Relaxed structures from a DFT study of these cases:
- a 2-atom Ta cluster on monolayer WS2
- a single Ta adatom on monolayer WS2
- a 3-atom Ta cluster on monolayer WS2
- a 4-atom Ta cluster on monolayer WS2
- a 5-atom Ta cluster on monolayer WS2
- a 6-atom Ta cluster on monolayer WS2

They can include metastable forms and reference structures, such as a clean host or a free molecule. Learned potentials proposed many of the starting structures, and made any amorphous part.

A slab (S32TaW16, net moment 5 μB), relaxed in r2SCAN+rVV10:
49
Lattice="12.6804 0 0 6.3402 10.9816 0 0 0 21.6" pbc="T T F"
S 1.585 0.916 1.987
S 4.755 0.918 1.99
S 7.926 0.918 1.99
S 11.096 0.915 1.987
S 3.17 3.661 1.992
S 6.34 3.673 2.025
S 9.51 3.661 1.992
S 12.68 3.66 1.987
S 4.766 6.4 2.025
S 7.914 6.399 2.026
S 11.092 6.404 1.99
S 14.268 6.404 1.99
S 9.507 9.15 1.99
S 6.34 9.151 1.992
S 12.68 9.151 1.993
S 15.854 9.15 1.99
W 3.17 0 3.551
W 6.34 0.003 3.554
W 9.511 0 3.551
W 12.681 0.003 3.552
W 4.743 2.741 3.56
W 7.938 2.741 3.56
W 11.098 2.744 3.552
W 14.263 2.744 3.553
W 6.34 5.491 3.591
W 9.521 5.482 3.56
W 12.68 5.49 3.551
W 15.84 5.482 3.559
W 7.923 8.249 3.559
W 11.093 8.235 3.554
W 14.268 8.235 3.554
W 17.438 8.25 3.559
S 1.584 0.916 5.114
S 4.751 0.905 5.119
S 7.93 0.905 5.119
S 11.097 0.916 5.114
S 3.16 3.655 5.127
S 9.521 3.654 5.127
S 12.68 3.659 5.114
S 11.106 6.407 5.119
S 14.255 6.407 5.119
S 6.34 9.164 5.127
S 9.516 9.16 5.119
S 12.68 9.151 5.113
S 15.844 9.16 5.119
S 6.34 3.595 5.193
S 4.698 6.438 5.193
S 7.983 6.439 5.195
Ta 6.341 5.491 6.652

A slab (S32TaW16, net moment 5 μB), relaxed in PBEsol:
49
Lattice="12.5852 0 0 6.2926 10.8991 0 0 0 21.4378" pbc="T T F"
S 1.571 0.911 1.959
S 4.718 0.912 1.957
S 7.867 0.912 1.957
S 11.014 0.91 1.958
S 3.144 3.632 1.96
S 9.44 3.632 1.96
S 12.586 3.63 1.959
S 6.293 3.651 1.992
S 4.735 6.349 1.992
S 7.85 6.349 1.992
S 11.009 6.356 1.957
S 14.161 6.356 1.957
S 6.293 9.084 1.96
S 9.436 9.081 1.957
S 12.585 9.082 1.96
S 15.735 9.082 1.957
W 0 0.002 3.528
W 3.146 0 3.524
W 6.293 0.003 3.525
W 9.44 0 3.524
W 1.572 2.724 3.53
W 4.708 2.721 3.531
W 7.877 2.721 3.531
W 11.014 2.724 3.529
W 9.448 5.441 3.531
W 12.585 5.449 3.524
W 15.723 5.442 3.531
W 7.863 8.186 3.531
W 11.009 8.173 3.526
W 14.161 8.173 3.525
W 17.307 8.186 3.531
W 6.293 5.449 3.566
S 1.573 0.907 5.094
S 4.716 0.898 5.096
S 7.869 0.898 5.096
S 11.013 0.908 5.094
S 3.142 3.631 5.106
S 9.445 3.63 5.106
S 12.585 3.634 5.094
S 11.022 6.358 5.096
S 14.148 6.359 5.096
S 6.293 9.089 5.105
S 9.445 9.091 5.096
S 12.586 9.083 5.089
S 15.725 9.091 5.096
S 6.293 3.558 5.174
S 4.654 6.395 5.173
S 7.931 6.395 5.174
Ta 6.293 5.45 6.58

A slab (S32TaW16, net moment 5 μB), relaxed in rev-vdW-DF2:
49
Lattice="12.6932 0 0 6.3466 10.9926 0 0 0 21.6218" pbc="T T F"
S 1.586 0.916 1.978
S 4.76 0.92 1.98
S 7.934 0.92 1.98
S 11.107 0.916 1.978
S 3.173 3.664 1.982
S 6.347 3.678 2.015
S 9.52 3.664 1.982
S 12.693 3.663 1.978
S 4.772 6.405 2.015
S 7.921 6.405 2.015
S 11.104 6.41 1.98
S 14.283 6.41 1.98
S 6.347 9.161 1.982
S 9.517 9.159 1.98
S 12.693 9.161 1.984
S 15.87 9.159 1.98
W 3.173 0 3.555
W 6.347 0.003 3.557
W 9.521 0 3.554
W 12.693 0.003 3.556
W 4.748 2.744 3.563
W 7.945 2.744 3.563
W 11.109 2.747 3.556
W 14.278 2.747 3.556
W 6.346 5.496 3.593
W 9.53 5.488 3.563
W 12.693 5.496 3.555
W 15.856 5.488 3.563
W 11.104 8.243 3.557
W 14.283 8.243 3.557
W 7.931 8.257 3.563
W 17.455 8.257 3.562
S 1.585 0.917 5.131
S 4.755 0.906 5.136
S 7.938 0.906 5.136
S 11.108 0.917 5.131
S 3.164 3.659 5.143
S 9.529 3.659 5.143
S 12.693 3.663 5.131
S 11.118 6.414 5.136
S 14.269 6.414 5.136
S 6.346 9.171 5.143
S 9.527 9.169 5.136
S 12.693 9.161 5.128
S 15.86 9.169 5.136
S 6.347 3.594 5.214
S 4.699 6.448 5.214
S 7.995 6.448 5.215
Ta 6.347 5.497 6.653

A slab (S32Ta2W16), relaxed in r2SCAN+rVV10:
50
Lattice="12.6804 0 0 6.3402 10.9816 0 0 0 21.6" pbc="T T F"
S 1.593 0.92 1.943
S 9.518 3.661 1.945
S 12.699 3.671 1.938
S 7.929 6.413 1.945
S 11.138 6.43 1.921
S 9.529 9.162 1.938
S 7.925 0.938 2.011
S 11.094 0.907 1.957
S 4.783 0.978 2.035
S 3.238 3.653 2.035
S 4.775 6.394 2.012
S 14.318 6.413 1.977
S 6.333 9.154 1.957
S 12.713 9.193 1.977
S 15.868 9.162 1.989
S 6.333 3.656 2.13
W 0.01 0.006 3.521
W 11.117 2.737 3.505
W 14.255 2.741 3.514
W 9.537 5.506 3.459
W 12.703 5.502 3.504
W 11.116 8.25 3.504
W 14.284 8.247 3.54
W 7.929 8.259 3.505
W 9.502 10.975 3.514
W 6.348 0.019 3.571
W 9.528 0.013 3.551
W 7.977 2.764 3.565
W 3.191 5.488 3.571
W 6.383 5.527 3.565
W 4.775 8.245 3.551
W 4.747 2.74 3.702
S 11.119 6.419 5.044
S 4.706 0.812 5.126
S 1.585 0.915 5.08
S 11.12 0.927 5.093
S 7.949 0.958 5.143
S 3.056 3.669 5.126
S 9.586 3.731 5.066
S 12.684 3.671 5.064
S 4.804 6.404 5.143
S 8.025 6.436 5.066
S 14.265 6.418 5.097
S 9.522 9.149 5.064
S 12.691 9.145 5.097
S 6.363 9.167 5.093
S 15.865 9.16 5.11
S 5.585 3.224 6.228
Ta 7.849 3.133 6.602
Ta 6.638 5.231 6.602

A slab (S32Ta2W16), relaxed in r2SCAN+rVV10:
50
Lattice="12.6804 0 0 6.3402 10.9816 0 0 0 21.6" pbc="T T F"
S 1.619 0.892 2.049
S 4.748 0.92 2.022
S 7.925 0.917 1.994
S 11.096 0.918 1.983
S 3.178 3.67 1.98
S 6.347 3.658 1.988
S 9.516 3.657 2
S 12.677 3.664 1.984
S 4.752 6.409 1.982
S 7.932 6.399 1.987
S 11.096 6.405 1.997
S 14.261 6.412 1.992
S 6.333 9.14 1.981
S 15.844 9.149 1.992
S 9.505 9.154 2.021
S 12.673 9.154 1.997
W 14.271 2.772 3.546
W 3.172 5.495 3.549
W 6.34 5.492 3.546
W 18.999 10.962 3.549
W 6.347 0.005 3.563
W 9.514 0.002 3.551
W 7.928 2.744 3.56
W 11.107 2.739 3.558
W 4.753 2.774 3.559
W 9.513 5.489 3.561
W 12.682 5.487 3.557
W 4.752 8.232 3.552
W 7.9 8.223 3.556
W 11.096 8.228 3.566
W 14.26 8.24 3.561
W 9.548 10.96 3.606
S 7.94 0.914 5.124
S 11.095 0.909 5.128
S 3.165 3.675 5.124
S 6.348 3.677 5.12
S 9.518 3.655 5.12
S 12.689 3.66 5.128
S 4.754 6.404 5.116
S 7.914 6.392 5.12
S 11.101 6.394 5.127
S 14.269 6.407 5.117
S 6.328 9.145 5.126
S 12.678 9.155 5.133
S 15.849 9.152 5.116
S 1.514 0.957 5.184
S 4.809 0.982 5.163
S 9.478 9.072 5.161
Ta 9.626 10.917 6.718
Ta 1.365 1.046 7.492

A slab (S32Ta2W16), relaxed in r2SCAN+rVV10:
50
Lattice="12.6804 0 0 6.3402 10.9816 0 0 0 21.6" pbc="T T F"
S 1.58 0.907 1.945
S 4.761 0.907 1.945
S 6.339 9.134 1.942
S 9.51 9.1 1.92
S 12.681 9.133 1.942
S 15.851 9.146 1.949
S 7.93 0.92 1.962
S 11.091 0.92 1.961
S 9.51 3.637 1.99
S 6.32 3.651 2.013
S 12.7 3.652 2.012
S 4.721 6.358 2.033
S 7.903 6.356 1.98
S 11.117 6.356 1.98
S 14.3 6.358 2.033
S 3.171 3.674 2.131
W 9.51 5.467 3.541
W 7.924 8.211 3.506
W 11.096 8.211 3.506
W 14.263 8.247 3.519
W 17.438 8.248 3.519
W 9.511 10.948 3.458
W 12.697 10.967 3.512
W 15.851 10.973 3.526
W 19.004 10.968 3.511
W 1.575 2.687 3.561
W 4.764 2.687 3.563
W 7.923 2.725 3.556
W 11.098 2.724 3.555
W 6.324 5.474 3.576
W 12.697 5.474 3.575
W 15.85 5.515 3.7
S 9.51 9.125 5.046
S 1.618 0.817 5.069
S 4.723 0.816 5.07
S 7.926 0.889 5.099
S 11.095 0.89 5.098
S 6.311 3.617 5.146
S 9.511 3.646 5.114
S 12.711 3.616 5.145
S 7.936 6.4 5.099
S 11.085 6.4 5.099
S 4.82 6.506 5.136
S 14.201 6.505 5.136
S 6.351 9.144 5.07
S 12.67 9.144 5.07
S 15.85 9.155 5.085
S 3.171 4.473 6.094
Ta 1.952 2.61 6.609
Ta 4.389 2.61 6.61

A slab (S32Ta2W16), relaxed in r2SCAN+rVV10:
50
Lattice="12.6804 0 0 6.3402 10.9816 0 0 0 21.6" pbc="T T F"
S 4.769 0.925 1.947
S 11.108 6.403 1.943
S 14.281 6.413 1.947
S 9.515 9.164 1.941
S 12.729 9.179 1.917
S 1.58 0.917 1.966
S 11.115 0.927 1.99
S 7.957 0.959 1.981
S 3.173 3.663 1.954
S 6.362 3.708 2.034
S 9.506 3.681 2.013
S 12.679 3.656 1.967
S 4.808 6.4 2.034
S 6.355 9.139 2.011
S 15.904 9.157 1.981
S 7.911 6.398 2.131
W 3.176 0.019 3.516
W 6.362 0.013 3.508
W 9.531 0.012 3.542
W 1.592 2.75 3.531
W 4.745 2.737 3.525
W 12.699 5.487 3.518
W 15.839 5.487 3.526
W 14.288 8.248 3.508
W 11.125 8.253 3.452
W 0.018 0.009 3.555
W 7.93 2.767 3.577
W 11.112 2.756 3.556
W 9.569 5.514 3.558
W 4.777 8.23 3.576
W 7.973 8.277 3.556
W 6.313 5.475 3.697
S 12.701 9.163 5.045
S 1.606 0.926 5.101
S 4.768 0.907 5.074
S 7.936 0.908 5.101
S 11.107 0.922 5.115
S 6.286 3.554 5.141
S 3.165 3.657 5.091
S 9.534 3.707 5.142
S 12.7 3.673 5.102
S 4.638 6.413 5.141
S 14.265 6.421 5.075
S 11.158 6.49 5.072
S 6.393 9.149 5.141
S 9.614 9.164 5.071
S 15.85 9.164 5.101
S 7.254 6.015 6.025
Ta 9.451 5.873 6.614
Ta 8.228 7.99 6.608

A slab (S32Ta2W16), relaxed in r2SCAN+rVV10:
50
Lattice="12.6804 0 0 6.3402 10.9816 0 0 0 21.6" pbc="T T F"
S 1.586 0.914 2.001
S 4.755 0.916 2.002
S 7.921 0.912 1.999
S 11.092 0.909 1.993
S 3.172 3.655 2.001
S 6.337 3.659 1.996
S 9.503 3.661 1.992
S 12.674 3.657 2.006
S 4.768 6.413 1.979
S 7.929 6.407 2
S 11.095 6.407 2
S 14.261 6.411 2.001
S 15.848 9.149 1.997
S 6.343 9.154 2
S 9.514 9.153 2.005
S 12.68 9.151 2.002
W 3.197 5.506 3.541
W 0 0.002 3.564
W 3.17 0.002 3.568
W 1.581 2.739 3.559
W 4.764 2.743 3.565
W 7.923 2.747 3.559
W 11.074 2.733 3.553
W 6.338 5.495 3.558
W 9.511 5.49 3.563
W 12.672 5.491 3.559
W 4.758 8.232 3.558
W 7.927 8.237 3.564
W 11.097 8.234 3.568
W 14.268 8.246 3.566
W 12.677 10.98 3.565
W 15.851 10.978 3.559
S 1.585 0.911 5.134
S 4.758 0.914 5.131
S 7.925 0.915 5.122
S 11.089 0.91 5.124
S 12.662 3.649 5.129
S 3.171 3.683 5.132
S 6.345 3.663 5.125
S 9.502 3.657 5.124
S 4.764 6.411 5.131
S 7.924 6.405 5.125
S 11.092 6.407 5.135
S 14.287 6.398 5.131
S 6.339 9.15 5.125
S 9.51 9.151 5.13
S 12.681 9.154 5.131
S 15.856 9.154 5.126
Ta 14.263 4.604 6.907
Ta 14.457 4.802 9.109

A slab (S32Ta2W16), relaxed in PBEsol:
50
Lattice="12.5852 0 0 6.2926 10.8991 0 0 0 21.4378" pbc="T T F"
S 11.011 0.909 1.95
S 3.156 3.643 1.946
S 12.582 3.636 1.949
S 4.718 6.358 1.95
S 6.289 9.071 1.946
S 1.614 0.883 2.02
S 4.707 0.911 1.998
S 7.865 0.907 1.963
S 6.299 3.632 1.957
S 9.448 3.629 1.967
S 7.871 6.352 1.957
S 11.014 6.359 1.964
S 14.153 6.364 1.961
S 9.431 9.091 1.998
S 12.575 9.088 1.967
S 15.722 9.084 1.96
W 6.299 0.006 3.539
W 9.444 0.001 3.526
W 7.87 2.722 3.529
W 11.027 2.716 3.529
W 4.717 2.756 3.535
W 14.167 2.754 3.518
W 6.292 5.45 3.52
W 9.443 5.447 3.531
W 12.586 5.445 3.528
W 3.148 5.454 3.521
W 4.717 8.171 3.519
W 7.838 8.161 3.535
W 11.01 8.165 3.539
W 14.151 8.179 3.533
W 18.856 10.877 3.52
W 9.477 10.877 3.592
S 7.883 0.911 5.102
S 11.015 0.903 5.106
S 1.493 0.955 5.142
S 3.141 3.647 5.105
S 6.305 3.65 5.098
S 9.448 3.627 5.093
S 12.593 3.631 5.106
S 7.857 6.339 5.098
S 11.018 6.343 5.103
S 4.716 6.36 5.09
S 14.161 6.36 5.092
S 6.277 9.078 5.106
S 12.579 9.086 5.111
S 15.732 9.08 5.091
S 4.784 0.989 5.151
S 9.401 8.986 5.151
Ta 9.522 10.851 6.646
Ta 1.357 1.035 7.444

A slab (S32Ta2W16), relaxed in rev-vdW-DF2:
50
Lattice="12.6932 0 0 6.3466 10.9926 0 0 0 21.6218" pbc="T T F"
S 1.624 0.893 2.044
S 4.749 0.921 2.018
S 7.934 0.917 1.983
S 11.107 0.917 1.973
S 3.181 3.674 1.97
S 6.353 3.663 1.98
S 9.528 3.66 1.99
S 12.691 3.665 1.973
S 4.758 6.413 1.973
S 7.938 6.406 1.98
S 11.107 6.411 1.984
S 14.274 6.418 1.981
S 6.342 9.151 1.971
S 9.511 9.167 2.018
S 12.683 9.166 1.986
S 15.859 9.161 1.981
W 6.356 0.008 3.566
W 9.524 0.002 3.555
W 7.937 2.745 3.561
W 11.12 2.74 3.561
W 4.758 2.779 3.566
W 14.286 2.777 3.552
W 6.346 5.497 3.552
W 9.524 5.494 3.562
W 12.694 5.492 3.558
W 15.868 5.501 3.551
W 7.906 8.231 3.565
W 11.104 8.233 3.567
W 14.273 8.248 3.561
W 17.45 8.241 3.551
W 9.56 10.97 3.617
W 19.018 10.973 3.555
S 7.949 0.917 5.14
S 11.105 0.91 5.145
S 3.169 3.681 5.144
S 6.358 3.681 5.138
S 9.528 3.659 5.133
S 12.699 3.666 5.145
S 4.757 6.414 5.13
S 7.924 6.395 5.138
S 11.113 6.398 5.141
S 14.281 6.416 5.13
S 6.33 9.154 5.144
S 12.688 9.164 5.145
S 15.864 9.159 5.13
S 1.516 0.958 5.187
S 4.826 0.994 5.187
S 9.484 9.065 5.187
Ta 9.63 10.929 6.721
Ta 1.407 1.022 7.527

A slab (S32Ta2W16, net moment 2 μB), relaxed in PBEsol:
50
Lattice="12.5852 0 0 6.2926 10.8991 0 0 0 21.4378" pbc="T T F"
S 1.573 0.903 1.961
S 4.719 0.908 1.965
S 7.866 0.908 1.966
S 11.012 0.908 1.965
S 3.151 3.629 1.973
S 6.292 3.633 1.965
S 9.439 3.634 1.965
S 12.58 3.63 1.974
S 4.726 6.361 1.959
S 7.866 6.357 1.97
S 11.008 6.36 1.961
S 14.157 6.364 1.973
S 6.292 9.083 1.97
S 9.44 9.083 1.97
S 12.585 9.083 1.966
S 15.731 9.082 1.965
W 0.003 0.001 3.536
W 3.144 0.001 3.536
W 1.573 2.708 3.528
W 4.733 2.717 3.537
W 7.865 2.728 3.533
W 10.998 2.717 3.536
W 3.162 5.459 3.525
W 6.29 5.451 3.535
W 9.441 5.451 3.536
W 12.571 5.458 3.528
W 4.72 8.171 3.535
W 7.866 8.174 3.536
W 11.012 8.171 3.536
W 14.158 8.19 3.537
W 12.583 10.898 3.533
W 15.734 10.897 3.533
S 1.573 0.902 5.112
S 4.723 0.902 5.105
S 7.866 0.908 5.097
S 11.008 0.902 5.104
S 3.151 3.633 5.109
S 6.299 3.633 5.104
S 9.432 3.633 5.104
S 12.579 3.628 5.11
S 4.725 6.361 5.111
S 7.865 6.358 5.104
S 11.006 6.361 5.112
S 14.161 6.363 5.109
S 6.293 9.082 5.104
S 9.438 9.082 5.104
S 12.581 9.089 5.105
S 15.735 9.089 5.104
Ta 14.152 4.545 6.824
Ta 14.113 4.554 9.036

A slab (S32Ta2W16, net moment 2 μB), relaxed in rev-vdW-DF2:
50
Lattice="12.6932 0 0 6.3466 10.9926 0 0 0 21.6218" pbc="T T F"
S 1.587 0.908 1.981
S 4.76 0.915 1.988
S 7.934 0.916 1.992
S 11.106 0.915 1.988
S 3.179 3.661 1.993
S 6.347 3.664 1.989
S 9.518 3.664 1.988
S 12.688 3.661 1.992
S 4.767 6.416 1.98
S 7.933 6.412 1.993
S 11.1 6.416 1.981
S 14.28 6.419 1.993
S 6.346 9.16 1.993
S 9.52 9.161 1.993
S 12.693 9.162 1.988
S 15.867 9.161 1.989
W 0.003 0.001 3.567
W 3.171 0.001 3.567
W 1.587 2.73 3.554
W 4.773 2.74 3.566
W 11.093 2.74 3.565
W 7.934 2.751 3.565
W 3.19 5.506 3.553
W 6.343 5.498 3.567
W 9.522 5.498 3.567
W 12.677 5.505 3.554
W 4.76 8.24 3.567
W 7.933 8.244 3.568
W 11.107 8.241 3.567
W 14.279 8.26 3.567
W 12.691 10.991 3.565
W 15.87 10.991 3.565
S 4.763 0.911 5.145
S 7.934 0.916 5.138
S 11.105 0.913 5.144
S 3.174 3.662 5.145
S 6.351 3.664 5.144
S 9.516 3.664 5.144
S 12.695 3.664 5.146
S 7.933 6.412 5.144
S 14.279 6.415 5.145
S 6.347 9.16 5.144
S 9.52 9.16 5.143
S 12.69 9.165 5.145
S 15.869 9.165 5.144
S 1.586 0.911 5.15
S 4.764 6.415 5.151
S 11.102 6.415 5.15
Ta 14.306 4.602 6.912
Ta 14.371 4.665 9.131

A slab (S32Ta3W16, net moment 1 μB), relaxed in r2SCAN+rVV10:
51
Lattice="12.6804 0 0 6.3402 10.9816 0 0 0 21.6" pbc="T T F"
S 1.577 0.912 1.996
S 4.759 0.915 1.996
S 7.935 0.933 1.973
S 11.083 0.934 1.972
S 3.172 3.659 1.992
S 6.324 3.653 2.025
S 9.51 3.667 2.011
S 12.701 3.652 2.028
S 4.778 6.402 1.973
S 7.93 6.404 2.01
S 11.091 6.406 2.008
S 14.242 6.404 1.971
S 6.351 9.131 1.971
S 12.669 9.13 1.971
S 9.512 9.181 2.032
S 15.852 9.151 1.961
W 3.168 0.065 3.547
W 1.633 2.718 3.542
W 4.712 2.722 3.542
W 15.849 5.532 3.529
W 14.27 8.237 3.532
W 17.432 8.236 3.532
W 12.721 10.954 3.53
W 15.849 10.977 3.534
W 18.974 10.953 3.531
W 7.93 2.73 3.566
W 11.088 2.731 3.565
W 6.332 5.504 3.569
W 9.511 5.492 3.58
W 12.688 5.508 3.567
W 7.908 8.239 3.566
W 11.115 8.238 3.567
S 7.942 0.894 5.111
S 11.074 0.897 5.11
S 9.511 3.655 5.134
S 4.744 6.429 5.11
S 7.923 6.411 5.136
S 11.101 6.411 5.14
S 14.276 6.431 5.109
S 6.313 9.141 5.111
S 12.711 9.144 5.111
S 15.852 9.149 5.094
S 1.436 0.835 5.222
S 4.902 0.835 5.225
S 6.329 3.654 5.161
S 12.693 3.657 5.158
S 3.17 3.817 5.217
S 9.512 9.168 5.156
Ta 3.168 0.284 6.669
Ta 1.818 2.615 6.67
Ta 4.519 2.614 6.673

A slab (S32Ta3W16, net moment 1 μB), relaxed in r2SCAN+rVV10:
51
Lattice="12.6804 0 0 6.3402 10.9816 0 0 0 21.6" pbc="T T F"
S 1.568 0.905 2.022
S 4.755 0.921 2.011
S 7.943 0.905 2.023
S 11.095 0.916 1.991
S 3.177 3.66 2.008
S 6.333 3.66 2.009
S 9.489 3.659 1.971
S 12.702 3.659 1.971
S 4.756 6.435 2.028
S 7.916 6.386 1.971
S 11.095 6.404 1.96
S 14.275 6.386 1.97
S 6.347 9.149 1.996
S 15.843 9.148 1.996
S 9.521 9.169 1.971
S 12.669 9.168 1.971
W 11.095 2.79 3.53
W 9.514 5.491 3.534
W 12.677 5.491 3.533
W 7.971 8.209 3.532
W 11.095 8.231 3.533
W 14.22 8.208 3.532
W 17.435 8.3 3.547
W 15.897 10.956 3.541
W 18.975 10.957 3.54
W 4.755 2.747 3.58
W 7.932 2.759 3.565
W 14.259 2.76 3.564
W 6.357 5.496 3.566
W 15.834 5.496 3.566
W 9.516 10.966 3.566
W 12.676 10.966 3.565
S 4.756 0.908 5.135
S 3.165 3.666 5.136
S 6.345 3.666 5.137
S 9.517 3.683 5.111
S 12.674 3.683 5.111
S 7.952 6.397 5.114
S 11.096 6.404 5.096
S 14.238 6.396 5.114
S 9.531 9.132 5.113
S 12.659 9.132 5.112
S 1.573 0.91 5.161
S 7.938 0.909 5.162
S 11.096 1.069 5.217
S 4.755 6.425 5.161
S 6.488 9.072 5.225
S 15.702 9.072 5.226
Ta 17.436 8.521 6.67
Ta 16.083 10.853 6.672
Ta 18.789 10.853 6.672

A slab (S32Ta3W16, net moment 1 μB), relaxed in r2SCAN+rVV10:
51
Lattice="12.6804 0 0 6.3402 10.9816 0 0 0 21.6" pbc="T T F"
S 1.566 0.924 1.993
S 4.751 0.919 1.976
S 7.927 0.92 2
S 11.075 0.906 2.022
S 3.155 3.674 1.993
S 6.339 3.655 1.975
S 9.514 3.659 1.988
S 12.665 3.67 2.004
S 4.75 6.385 1.969
S 7.934 6.401 1.973
S 11.097 6.402 1.988
S 14.263 6.423 2.014
S 12.677 9.15 1.999
S 6.355 9.165 1.971
S 9.515 9.154 1.973
S 15.849 9.159 2.058
W 3.161 0.002 3.539
W 4.749 2.752 3.542
W 7.926 2.762 3.548
W 6.344 5.485 3.536
W 4.812 8.203 3.548
W 7.933 8.237 3.534
W 11.081 8.227 3.546
W 12.686 10.979 3.542
W 9.485 0.021 3.584
W 11.078 2.753 3.566
W 14.254 2.754 3.558
W 3.179 5.506 3.56
W 9.509 5.49 3.554
W 12.668 5.504 3.565
W 14.244 8.24 3.574
W 6.336 10.965 3.56
S 1.585 0.916 5.111
S 4.738 0.922 5.092
S 3.169 3.665 5.112
S 6.331 3.667 5.105
S 9.499 3.668 5.128
S 12.671 3.667 5.126
S 4.785 6.38 5.12
S 7.924 6.409 5.103
S 11.082 6.413 5.127
S 6.378 9.139 5.119
S 9.502 9.155 5.104
S 11.101 0.916 5.16
S 7.844 0.95 5.183
S 14.267 6.406 5.163
S 12.624 9.194 5.175
S 16.079 9 5.313
Ta 14.343 8.517 6.748
Ta 15.653 10.79 6.707
Ta 14.671 9.854 8.895

A slab (S32Ta3W16, net moment 1 μB), relaxed in r2SCAN+rVV10:
51
Lattice="12.6804 0 0 6.3402 10.9816 0 0 0 21.6" pbc="T T F"
S 1.563 0.924 1.999
S 4.745 0.921 1.972
S 7.929 0.915 1.995
S 11.079 0.916 2.024
S 3.151 3.674 1.999
S 6.347 3.653 1.979
S 9.515 3.661 1.993
S 12.664 3.67 2.012
S 4.747 6.382 1.97
S 7.933 6.402 1.978
S 11.098 6.402 1.994
S 14.257 6.42 2.024
S 9.521 9.149 1.98
S 12.683 9.148 1.995
S 6.357 9.17 1.97
S 15.843 9.156 2.034
W 3.163 0.001 3.541
W 6.336 0.003 3.53
W 4.75 2.751 3.541
W 6.343 5.486 3.537
W 4.806 8.206 3.539
W 7.931 8.236 3.537
W 9.492 0.017 3.575
W 7.935 2.752 3.55
W 11.079 2.755 3.572
W 14.252 2.753 3.566
W 3.178 5.506 3.568
W 9.509 5.492 3.557
W 12.664 5.5 3.572
W 11.095 8.225 3.551
W 14.242 8.244 3.576
W 6.331 10.967 3.568
S 1.588 0.912 5.115
S 4.739 0.924 5.092
S 3.174 3.659 5.115
S 6.337 3.662 5.104
S 9.497 3.67 5.134
S 12.672 3.665 5.136
S 4.784 6.39 5.122
S 7.922 6.408 5.105
S 11.081 6.412 5.134
S 6.368 9.134 5.122
S 9.507 9.153 5.104
S 7.854 0.926 5.171
S 11.114 0.912 5.181
S 14.278 6.392 5.182
S 16.024 9.052 5.207
S 12.636 9.208 5.171
Ta 14.452 8.449 6.764
Ta 15.759 10.713 6.765
Ta 16.079 9.02 8.593

A slab (S32Ta3W16, net moment 1 μB), relaxed in r2SCAN+rVV10:
51
Lattice="12.6804 0 0 6.3402 10.9816 0 0 0 21.6" pbc="T T F"
S 1.546 1.008 1.83
S 4.655 6.393 1.83
S 7.976 6.397 1.771
S 9.544 9.111 1.77
S 6.29 9.181 1.801
S 4.81 0.931 1.946
S 7.929 0.91 1.912
S 11.088 0.945 1.891
S 6.357 3.608 1.945
S 9.517 3.65 1.915
S 12.68 3.661 1.949
S 11.124 6.39 1.893
S 14.264 6.405 1.947
S 15.821 9.143 1.887
S 12.693 9.153 1.917
S 3.202 3.643 1.958
W 6.347 5.564 3.302
W 7.893 8.255 3.308
W 9.45 10.939 3.3
W 0.013 0.014 3.412
W 9.512 5.502 3.428
W 4.749 8.22 3.41
W 11.087 8.23 3.428
W 15.882 10.96 3.442
W 7.965 2.723 3.493
W 11.076 2.733 3.486
W 1.613 2.751 3.494
W 3.178 5.466 3.492
W 12.674 5.496 3.498
W 14.269 8.26 3.483
W 12.718 10.962 3.497
W 4.851 2.695 3.587
S 7.934 6.516 4.944
S 9.417 9.087 4.943
S 6.34 9.151 4.933
S 1.65 0.888 4.986
S 11.127 0.885 5.019
S 12.679 3.651 5.049
S 4.807 6.369 4.984
S 11.072 6.421 5.016
S 14.273 6.415 5.048
S 15.89 9.137 5.021
S 7.971 0.89 5.126
S 3.223 3.632 5.085
S 9.454 3.747 5.151
S 12.573 9.163 5.154
Ta 7.064 4.346 5.578
Ta 10.852 10.929 5.586
Ta 5.99 2.029 5.889
S 6.272 3.79 7.644
S 4.657 0.859 7.669

A slab (S32Ta3W16, net moment 1 μB), relaxed in PBEsol:
51
Lattice="12.5852 0 0 6.2926 10.8991 0 0 0 21.4378" pbc="T T F"
S 9.413 3.63 1.935
S 12.611 3.63 1.935
S 7.853 6.334 1.934
S 14.171 6.334 1.934
S 11.012 6.355 1.925
S 9.451 9.103 1.936
S 12.573 9.103 1.936
S 1.554 0.898 1.998
S 4.72 0.916 1.982
S 7.884 0.898 1.998
S 11.012 0.9 1.962
S 3.156 3.634 1.977
S 6.283 3.634 1.977
S 4.719 6.391 2.006
S 6.292 9.084 1.967
S 15.732 9.084 1.967
W 7.867 2.741 3.539
W 14.157 2.741 3.539
W 11.012 2.769 3.497
W 9.442 5.449 3.503
W 12.582 5.449 3.503
W 6.31 5.452 3.543
W 15.714 5.452 3.543
W 7.912 8.145 3.499
W 14.112 8.145 3.498
W 11.012 8.169 3.503
W 17.305 8.236 3.537
W 9.444 10.885 3.541
W 12.58 10.885 3.541
W 15.774 10.877 3.526
W 18.835 10.878 3.526
W 4.719 2.728 3.558
S 4.719 0.902 5.117
S 3.142 3.639 5.122
S 6.297 3.639 5.122
S 9.448 3.655 5.086
S 12.576 3.655 5.086
S 7.896 6.35 5.091
S 11.012 6.355 5.07
S 14.128 6.35 5.091
S 9.459 9.06 5.089
S 12.565 9.06 5.089
S 1.573 0.911 5.155
S 7.865 0.911 5.155
S 11.012 1.069 5.169
S 4.719 6.36 5.156
S 6.449 9.001 5.177
S 15.575 9.001 5.177
Ta 17.305 8.46 6.618
Ta 15.961 10.77 6.622
Ta 18.648 10.77 6.622
